Relaxed structures: Fm-3m NaCl(100) on P42/mmc PtS(110)

8 cells of NaCl(100) on 4 of PtS(110), with [01-1] along [1-1-1]; the film is strained by +0.9% and −3.2% in the plane and +0.7% along its normal. The learned potential PET-MAD placed the film on the substrate, for up to three pairs of terminations. DFT then relaxed up to 6 Å on each side of the interface, with the rest of the substrate held and the rest of the film rigid, and the same atoms of each slab alone.

The interface (56 Cl, 56 Na, 72 Pt and 72 S atoms), relaxed in r2SCAN+rVV10:
256
Lattice="4.9164 6.1213 0 -9.8329 12.2425 0 0 0 53.76" pbc="T T F"
Pt -1.615 5.683 6.995
Pt 3.301 5.683 6.995
Pt -6.532 11.804 6.995
Pt -1.615 11.804 6.995
S -0.203 1.291 7.062
S 0.184 4.382 7.071
S -5.119 7.413 7.062
S -0.203 7.413 7.062
S -4.732 10.504 7.071
S 0.184 10.504 7.071
S -5.12 13.534 7.062
S -4.732 16.625 7.071
Pt -1.168 2.947 8.324
Pt -6.084 9.069 8.324
Pt -1.168 9.069 8.324
Pt -6.084 15.19 8.324
Pt -3.781 6.05 8.43
Pt 1.136 6.05 8.43
Pt -8.697 12.171 8.43
Pt -3.781 12.172 8.43
S -2.407 4.539 9.619
S 2.509 4.539 9.619
S -2.499 7.635 9.602
S 2.417 7.635 9.602
S -7.323 10.661 9.619
S -2.407 10.661 9.619
S -7.415 13.756 9.602
S -2.499 13.756 9.602
Pt 1.247 3.052 10.848
Pt -1.21 6.115 10.807
Pt 3.706 6.115 10.807
Pt -3.669 9.173 10.848
Pt 1.247 9.173 10.848
Pt -6.127 12.236 10.807
Pt -1.21 12.236 10.807
Pt -3.669 15.294 10.848
S 0 1.53 12.051
S 0 4.591 12.051
S -4.916 7.652 12.051
S 0 7.652 12.051
S -4.916 10.712 12.051
S 0 10.712 12.051
S -4.916 13.773 12.051
S -4.916 16.834 12.051
Pt -1.229 3.061 13.28
Pt -3.687 6.121 13.28
Pt 1.229 6.121 13.28
Pt -6.145 9.182 13.28
Pt -1.229 9.182 13.28
Pt -8.604 12.242 13.28
Pt -3.687 12.242 13.28
Pt -6.145 15.303 13.28
S -2.458 4.591 14.509
S 2.458 4.591 14.509
S -2.458 7.652 14.509
S 2.458 7.652 14.509
S -7.375 10.712 14.509
S -2.458 10.712 14.509
S -7.375 13.773 14.509
S -2.458 13.773 14.509
Pt 1.229 3.061 15.739
Pt -1.229 6.121 15.739
Pt 3.687 6.121 15.739
Pt -3.687 9.182 15.739
Pt 1.229 9.182 15.739
Pt -6.145 12.242 15.739
Pt -1.229 12.242 15.739
Pt -3.687 15.303 15.739
S 0 1.53 16.968
S 0 4.591 16.968
S -4.916 7.652 16.968
S 0 7.652 16.968
S -4.916 10.712 16.968
S 0 10.712 16.968
S -4.916 13.773 16.968
S -4.916 16.834 16.968
Pt -1.229 3.061 18.197
Pt -3.687 6.121 18.197
Pt 1.229 6.121 18.197
Pt -6.145 9.182 18.197
Pt -1.229 9.182 18.197
Pt -8.604 12.242 18.197
Pt -3.687 12.242 18.197
Pt -6.145 15.303 18.197
S -2.458 4.591 19.426
S 2.458 4.591 19.426
S -2.458 7.652 19.426
S 2.458 7.652 19.426
S -7.375 10.712 19.426
S -2.458 10.712 19.426
S -7.375 13.773 19.426
S -2.458 13.773 19.426
Pt 1.229 3.061 20.655
Pt -1.229 6.121 20.655
Pt 3.687 6.121 20.655
Pt -3.687 9.182 20.655
Pt 1.229 9.182 20.655
Pt -6.145 12.242 20.655
Pt -1.229 12.242 20.655
Pt -3.687 15.303 20.655
S 0 1.53 21.884
S 0 4.591 21.884
S -4.916 7.652 21.884
S 0 7.652 21.884
S -4.916 10.712 21.884
S 0 10.712 21.884
S -4.916 13.773 21.884
S -4.916 16.834 21.884
Pt -1.229 3.062 23.123
Pt -3.67 6.121 23.11
Pt 1.231 6.129 23.102
Pt -6.139 9.18 23.118
Pt -1.227 9.187 23.116
Pt -8.602 12.235 23.105
Pt -3.67 12.246 23.114
Pt -6.165 15.3 23.085
S 2.472 4.61 24.297
S -2.469 7.652 24.338
S 2.422 7.659 24.34
S -7.351 10.728 24.328
S -2.439 10.735 24.346
S -7.418 13.779 24.313
S -2.431 4.613 24.352
S -2.469 13.773 24.353
Pt 1.094 3.091 25.486
Pt -3.788 9.2 25.517
Pt -3.727 15.34 25.543
Pt -1.143 6.178 25.589
Pt 3.764 6.175 25.554
Pt 1.154 9.211 25.56
Pt -6.11 12.283 25.576
Pt -1.167 12.284 25.622
S -0.218 1.7 26.791
S -0.14 7.797 26.831
S -4.977 10.715 26.815
S -5.092 13.924 26.841
S -4.777 16.951 26.84
S 0.082 4.661 26.871
S -5.003 7.777 26.868
S 0.001 10.74 26.893
Pt -6.549 15.616 26.928
Pt -1.694 9.323 27.303
Pt -1.661 3.309 27.353
Pt -6.577 9.276 27.422
Cl -2.361 4.522 29.549
Cl -3.335 15.223 29.618
Cl -2.899 9.855 29.742
Na -8.736 11.825 29.797
Na -3.25 12.532 29.834
Na 0.561 4.889 29.874
Na -2.613 7.167 29.939
Na -0.138 10.197 29.945
Na -6.266 14.815 29.898
Cl 3.28 5.267 29.956
Cl -5.979 12.134 29.996
Cl 0.826 2.241 30.081
Cl -5.393 6.734 30.102
Na 2.991 7.905 30.059
Na -5.558 9.454 30.129
Cl 0.192 7.53 30.158
Na 3.255 5.246 32.729
Cl -2.595 7.152 32.727
Cl -8.723 11.718 32.721
Na -5.982 12.143 32.744
Cl -3.21 12.507 32.704
Cl -6.211 14.822 32.741
Na -3.478 15.188 32.736
Na 0.843 2.17 32.776
Na -2.261 4.482 32.779
Cl 0.471 4.846 32.761
Na -5.366 6.755 32.794
Na 0.196 7.519 32.82
Cl 2.966 7.945 32.79
Cl -5.625 9.453 32.809
Na -2.855 9.841 32.759
Cl -0.103 10.207 32.763
Cl 0.809 2.179 35.559
Cl -2.264 4.475 35.559
Na 0.501 4.857 35.559
Cl 3.267 5.24 35.559
Cl -5.337 6.77 35.559
Na -2.571 7.153 35.559
Cl 0.194 7.535 35.559
Na 2.959 7.918 35.559
Na -5.644 9.448 35.559
Cl -2.879 9.831 35.559
Na -0.113 10.214 35.559
Na -8.717 11.744 35.559
Cl -5.951 12.127 35.559
Na -3.186 12.509 35.559
Na -6.259 14.805 35.559
Cl -3.493 15.187 35.559
Na 0.809 2.179 38.354
Na -2.264 4.475 38.354
Cl 0.501 4.857 38.354
Na 3.267 5.24 38.354
Na -5.337 6.77 38.354
Cl -2.571 7.153 38.354
Na 0.194 7.535 38.354
Cl 2.959 7.918 38.354
Cl -5.644 9.448 38.354
Na -2.879 9.831 38.354
Cl -0.113 10.214 38.354
Cl -8.717 11.744 38.354
Na -5.951 12.127 38.354
Cl -3.186 12.509 38.354
Cl -6.259 14.805 38.354
Na -3.493 15.187 38.354
Cl 0.809 2.179 41.15
Cl -2.264 4.475 41.15
Na 0.501 4.857 41.15
Cl 3.267 5.24 41.15
Cl -5.337 6.77 41.15
Na -2.571 7.153 41.15
Cl 0.194 7.535 41.15
Na 2.959 7.918 41.15
Na -5.644 9.448 41.15
Cl -2.879 9.831 41.15
Na -0.113 10.214 41.15
Na -8.717 11.744 41.15
Cl -5.951 12.127 41.15
Na -3.186 12.509 41.15
Na -6.259 14.805 41.15
Cl -3.493 15.187 41.15
Cl 0.504 4.861 43.93
Cl -2.569 7.156 43.93
Cl 2.962 7.921 43.93
Cl -5.642 9.451 43.93
Cl -0.111 10.217 43.93
Cl -8.715 11.747 43.93
Cl -3.184 12.512 43.93
Cl -6.256 14.808 43.93
Na 0.821 2.187 43.962
Na -2.252 4.482 43.962
Na 3.279 5.248 43.962
Na -5.325 6.778 43.962
Na 0.206 7.543 43.962
Na -2.867 9.838 43.962
Na -5.939 12.134 43.962
Na -3.481 15.195 43.962
Na 0.506 4.861 46.682
Na -2.567 7.157 46.682
Na 2.964 7.922 46.682
Na -5.64 9.452 46.682
Na -0.109 10.217 46.682
Na -8.713 11.748 46.682
Na -3.182 12.513 46.682
Na -6.255 14.808 46.682
Cl 0.812 2.182 46.791
Cl -2.261 4.477 46.791
Cl 3.27 5.242 46.791
Cl -5.333 6.773 46.791
Cl 0.198 7.538 46.791
Cl -2.875 9.834 46.791
Cl -5.948 12.129 46.791
Cl -3.49 15.19 46.791

The strained slab of Fm-3m NaCl(100) alone (56 Cl and 56 Na atoms), relaxed in r2SCAN+rVV10:
112
Lattice="4.9164 6.1213 0 -9.8329 12.2425 0 0 0 30.24" pbc="T T F"
Cl 0.796 2.163 6.691
Cl -2.276 4.459 6.695
Cl 3.255 5.223 6.689
Cl -5.347 6.754 6.685
Cl 0.183 7.519 6.687
Cl -2.888 9.816 6.693
Cl -5.964 12.109 6.687
Cl -3.504 15.17 6.694
Na 0.49 4.841 6.798
Na -2.583 7.138 6.803
Na 2.949 7.904 6.805
Na -5.651 9.433 6.803
Na -0.121 10.198 6.8
Na -8.73 11.726 6.797
Na -3.199 12.494 6.8
Na -6.271 14.789 6.803
Na 0.796 2.162 9.505
Na -2.275 4.459 9.509
Cl 0.489 4.84 9.541
Na 3.252 5.223 9.503
Na -5.353 6.753 9.5
Cl -2.586 7.136 9.543
Na 0.179 7.518 9.502
Cl 2.945 7.9 9.543
Cl -5.657 9.43 9.543
Na -2.887 9.816 9.506
Cl -0.126 10.196 9.543
Cl -8.732 11.726 9.541
Na -5.967 12.109 9.502
Cl -3.2 12.491 9.542
Cl -6.273 14.785 9.543
Na -3.505 15.171 9.508
Cl 0.793 2.16 12.322
Cl -2.28 4.456 12.322
Na 0.485 4.838 12.322
Cl 3.251 5.221 12.322
Cl -5.353 6.751 12.322
Na -2.587 7.134 12.322
Cl 0.178 7.517 12.322
Na 2.944 7.899 12.322
Na -5.66 9.429 12.322
Cl -2.895 9.812 12.322
Na -0.129 10.195 12.322
Na -8.733 11.725 12.322
Cl -5.967 12.107 12.322
Na -3.202 12.49 12.322
Na -6.275 14.786 12.322
Cl -3.509 15.168 12.322
Na 0.793 2.16 15.118
Na -2.28 4.456 15.118
Cl 0.485 4.838 15.118
Na 3.251 5.221 15.118
Na -5.353 6.751 15.118
Cl -2.587 7.134 15.118
Na 0.178 7.517 15.118
Cl 2.944 7.899 15.118
Cl -5.66 9.429 15.118
Na -2.895 9.812 15.118
Cl -0.129 10.195 15.118
Cl -8.733 11.725 15.118
Na -5.967 12.107 15.118
Cl -3.202 12.49 15.118
Cl -6.275 14.786 15.118
Na -3.509 15.168 15.118
Cl 0.793 2.16 17.913
Cl -2.28 4.456 17.913
Na 0.485 4.838 17.913
Cl 3.251 5.221 17.913
Cl -5.353 6.751 17.913
Na -2.587 7.134 17.913
Cl 0.178 7.517 17.913
Na 2.944 7.899 17.913
Na -5.66 9.429 17.913
Cl -2.895 9.812 17.913
Na -0.129 10.195 17.913
Na -8.733 11.725 17.913
Cl -5.967 12.107 17.913
Na -3.202 12.49 17.913
Na -6.275 14.786 17.913
Cl -3.509 15.168 17.913
Na 0.805 2.168 20.726
Na -2.268 4.463 20.726
Cl 0.488 4.841 20.694
Na 3.263 5.229 20.726
Na -5.341 6.759 20.726
Cl -2.585 7.137 20.694
Na 0.19 7.524 20.726
Cl 2.946 7.902 20.694
Cl -5.658 9.432 20.694
Na -2.883 9.819 20.726
Cl -0.127 10.198 20.694
Cl -8.731 11.728 20.694
Na -5.955 12.115 20.726
Cl -3.2 12.493 20.694
Cl -6.272 14.789 20.694
Na -3.497 15.176 20.726
Na 0.489 4.842 23.445
Na -2.583 7.138 23.445
Na 2.948 7.903 23.445
Na -5.656 9.433 23.445
Na -0.125 10.198 23.445
Na -8.729 11.729 23.445
Na -3.198 12.494 23.445
Na -6.271 14.789 23.445
Cl 0.796 2.163 23.555
Cl -2.277 4.458 23.555
Cl 3.254 5.224 23.555
Cl -5.349 6.754 23.555
Cl 0.182 7.519 23.555
Cl -2.891 9.815 23.555
Cl -5.964 12.11 23.555
Cl -3.506 15.171 23.555
